Relaxed surfaces of FePd7 (I4/mmm)

Miller indices refer to the conventional cell with roughly a = 3.9 Å, c = 15.7 Å. A slab's termination, or an adsorbate's site, needn't be the most stable one. Unless it was free, the lattice is the bulk crystal's, which may come from another functional.

A (114) slab with S added as an adsorbate (Fe4Pd28S, net moment 20.5 μB), relaxed in RPBE with the first 16 atoms held:
33
Lattice="5.5984 0 0 2.7992 9.6728 0 0 0 21.2116" pbc="T T F"
Pd 1.375 2.348 5.903
Pd 4.224 2.348 5.903
Pd 4.199 7.305 5.949
Pd 6.997 7.305 5.949
Pd 5.598 9.638 5.913
Pd 2.799 4.842 5.988
Pd 5.598 4.822 5.954
Fe 5.598 0.031 6.112
Pd 1.409 0.748 8.182
Pd 4.19 0.748 8.182
Pd 2.799 3.213 8.219
Pd 5.598 3.233 8.23
Pd 2.799 8.045 8.194
Fe 5.598 8.059 8.15
Pd 4.202 5.704 8.284
Pd 6.995 5.704 8.284
Pd 4.196 8.802 10.427
Pd 6.997 8.802 10.428
Pd 2.796 1.627 10.536
Pd 5.596 1.592 10.495
Pd 1.401 4.079 10.543
Pd 4.192 4.08 10.542
Pd 5.597 6.46 10.491
Fe 2.797 6.421 10.555
Fe 5.594 4.903 12.659
Pd 4.188 7.201 12.743
Pd 6.998 7.201 12.745
Pd 5.595 9.626 12.734
Pd 2.796 4.869 12.817
Pd 2.796 9.634 12.766
Pd 1.418 2.417 12.878
Pd 4.17 2.416 12.874
S 5.59 3.457 14.348

A (114) slab with S added as an adsorbate (Fe4Pd28S, net moment 20.6 μB), relaxed in RPBE with the first 16 atoms held:
33
Lattice="5.5984 0 0 2.7992 9.6728 0 0 0 21.2116" pbc="T T F"
Pd 1.375 2.348 5.903
Pd 4.224 2.348 5.903
Pd 4.199 7.305 5.949
Pd 6.997 7.305 5.949
Pd 5.598 9.638 5.913
Pd 2.799 4.842 5.988
Pd 5.598 4.822 5.954
Fe 5.598 0.031 6.112
Pd 1.409 0.748 8.182
Pd 4.19 0.748 8.182
Pd 2.799 3.213 8.219
Pd 5.598 3.233 8.23
Pd 2.799 8.045 8.194
Fe 5.598 8.059 8.15
Pd 4.202 5.704 8.284
Pd 6.995 5.704 8.284
Pd 4.211 8.793 10.419
Pd 7.01 8.787 10.434
Pd 2.798 1.617 10.515
Pd 5.605 1.588 10.483
Pd 1.401 4.072 10.543
Fe 2.803 6.436 10.54
Pd 5.602 6.448 10.503
Pd 4.179 4.088 10.559
Fe 5.554 4.855 12.663
Pd 4.202 7.187 12.742
Pd 5.624 9.614 12.735
Pd 4.266 2.404 12.8
Pd 7.02 7.18 12.752
Pd 2.823 9.636 12.754
Pd 1.438 2.368 12.908
Pd 2.873 4.822 12.886
S 1.205 4.137 14.361
